CsSr2SbI2 (P-6m2)

This crystal was modelled from RbSr2AsI2 (P-6m2; itself a randomly generated crystal) by replacing Rb by Cs, then replacing As by Sb.

Method
The geometry is from PBEsol (VASP, 450 eV cutoff) under symmetry constraints. Single-point runs followed with G0W0@PBE (ABINIT) and mBJ (VASP). Values from the machine-learned potential SevenNet-0 follow a separate relaxation.

Computing times, on virtual CPUs of a shared server
Method | k-points | One run
PBEsol (VASP) | 7×7×2 | not given
mBJ (VASP) | 7×7×2 | not given
HSE06@PBE (GPAW) | 4×4×1 | 90 s on 2 CPUs
G0W0@PBE (ABINIT) | 3×3×1 | not given
SevenNet-0 | n/a | under 1 s on 1 CPU
One run is the wall time to compute the 6-atom cell from scratch, at fixed geometry with those k-points, plus any analysis of its bands, orbitals and charges, which differs between methods.

The G0W0@PBE gap is rough, as its k-mesh is coarse. Spin-orbit coupling is left out of the properties listed below, though the crystal holds I. The formation energy's elemental references include the I2 molecule.

Structure
The crystal is hexagonal, P-6m2 (No. 187), with a = 4.743 Å, c = 13.216 Å. Its sites are Sb 1e (2/3, 1/3, 0); Cs 1b (0, 0, 1/2); Sr 2g (0, 0, 0.1359); I 2h (1/3, 2/3, 0.3063). Cs has 6 I at 3.75 Å.

Properties
Property | Method and value
Band gap (eV) | PBEsol gives 0.55, G0W0@PBE gives 1.19, mBJ gives 1.57
Formation energy (eV/atom) | PBEsol gives −1.426, SevenNet-0 gives −1.454
Volume per atom (Å³) | PBEsol gives 42.91, SevenNet-0 gives 50.84
Bulk modulus (GPa) | PBEsol gives 20, SevenNet-0 gives 20
Harmonic-mean electron mass (m_e) | PBEsol gives 0.230
Harmonic-mean hole mass (m_e) | PBEsol gives 0.84, mBJ gives 1.06
Shear modulus (GPa) | PBEsol gives 10, SevenNet-0 gives 9
Highest TO phonon at Γ (cm⁻¹) | PBEsol gives 153, SevenNet-0 gives 120

In PBEsol the valence edge is mainly Sb p and Sr d.

Stability
At 0 K, PBEsol finds no imaginary vibration at the zone centre, though SevenNet-0 finds a vibration that is very soft or unstable.